Relaxed surfaces of NbMoS4Cu (Pm)

Miller indices refer to the conventional cell with roughly a = 5.7 Å, b = 3.3 Å, c = 6.9 Å, beta = 106.3°. A slab's termination, or an adsorbate's site, needn't be the most stable one. Unless it was free, the lattice is the bulk crystal's, which may come from another functional.

A (010) slab (8 Cu, 8 Mo, 8 Nb and 32 S atoms), relaxed in r2SCAN:
56
Lattice="6.8271 0 0 3.2382 10.9177 0 0 0 27.9674" pbc="T T F"
S 1.47 4.875 6.704
S 8.897 10.509 7.118
Mo 0.914 3.039 7.851
Cu 4.208 0.653 8.609
S 2.139 1.393 8.917
Nb 6.781 0.077 9
S 3.603 6.778 9.014
S 7.545 7.595 9.007
S 5.9 2.386 9.096
Nb 1.614 5.261 9.107
Cu 5.693 6.54 9.477
S 4.42 9.483 10.512
S 8.256 10.362 10.579
S 2.919 4.012 10.714
S 6.641 4.863 10.718
Mo 2.419 8.079 10.675
Mo 0.875 2.66 10.754
Cu 4.186 0.743 12.292
Cu 5.794 6.245 12.335
S 3.673 6.817 12.324
Nb 3.285 10.847 12.285
S 2.072 1.317 12.352
S 5.95 2.236 12.361
Nb 1.678 5.399 12.368
S 7.557 7.712 12.351
S 4.501 9.485 13.938
Mo 0.864 2.665 13.996
S 2.882 4.026 14.03
S 6.686 4.883 14.013
Mo 2.483 8.123 13.971
S 8.305 10.342 13.955
Cu 4.174 0.786 15.632
S 2.054 1.358 15.643
S 5.938 2.254 15.617
S 3.691 6.776 15.616
S 7.569 7.695 15.606
Nb 3.297 10.858 15.6
Nb 1.666 5.388 15.683
Cu 5.805 6.202 15.676
Mo 2.494 8.119 17.213
S 8.26 10.322 17.249
Mo 0.8 2.62 17.292
S 4.538 9.471 17.253
S 6.637 4.903 17.389
S 2.801 4.025 17.455
Cu 4.074 1.081 18.49
S 7.519 7.845 18.871
Nb 3.233 10.719 18.861
S 1.984 1.319 18.954
S 5.926 2.136 18.96
Nb 8.4 5.536 18.968
S 3.758 6.852 19.051
Cu 5.827 6.112 19.358
Mo 2.533 8.498 20.116
S 7.277 5.05 20.849
S 3.089 10.333 21.263

A (101) slab (8 Cu, 8 Mo, 8 Nb and 32 S atoms), relaxed in r2SCAN with the first 22 atoms held:
56
Lattice="6.5937 0 0 0 10.0567 0 0 0 28.3046" pbc="T T F"
S 0 7.6 11.559
S 3.297 7.6 11.559
Nb 0 10.051 11.653
Nb 3.297 10.051 11.653
S 0 3.842 12.907
S 3.297 3.842 12.907
Cu 0 6.135 13.184
Cu 3.297 6.135 13.184
Mo 1.648 2.156 13.503
Mo 4.945 2.156 13.503
S 1.648 9.779 13.467
S 4.945 9.779 13.467
S 1.648 6.128 14.802
S 4.945 6.128 14.802
S 0 1.866 15.265
S 3.297 1.866 15.265
Nb 0 4.317 15.359
Nb 3.297 4.317 15.359
S 0 8.165 16.613
S 3.297 8.165 16.613
Cu 0 0.401 16.89
Cu 3.297 0.401 16.89
S 1.649 6.953 7.471
S 4.946 6.952 7.471
S 3.293 3.234 7.711
S 6.592 3.234 7.711
Nb 0.001 5.373 8.4
Nb 3.296 5.373 8.4
S 0 9.468 9.169
S 3.297 9.468 9.169
Cu 0 1.789 9.381
Cu 3.296 1.789 9.381
Mo 1.648 7.782 9.827
Mo 4.945 7.782 9.827
S 1.649 5.33 10.179
S 4.945 5.33 10.178
S 1.648 1.785 11.066
S 4.945 1.785 11.066
S 1.646 4.058 17.185
S 4.948 4.058 17.185
Mo 1.654 6.492 17.228
Mo 4.939 6.493 17.227
S 1.676 0.491 18.396
S 4.918 0.491 18.396
S -0.001 6.236 19.025
S 3.297 6.165 19.031
Nb 0 8.728 19.086
Nb 3.297 8.661 19.06
Cu 6.585 4.308 20.046
Cu 3.307 4.314 20.233
Mo 2.029 0.877 20.599
Mo 4.565 0.876 20.6
S -0.001 2.321 20.853
S 4.915 8.649 20.971
S 1.678 8.65 20.971
S 3.298 2.628 21.612
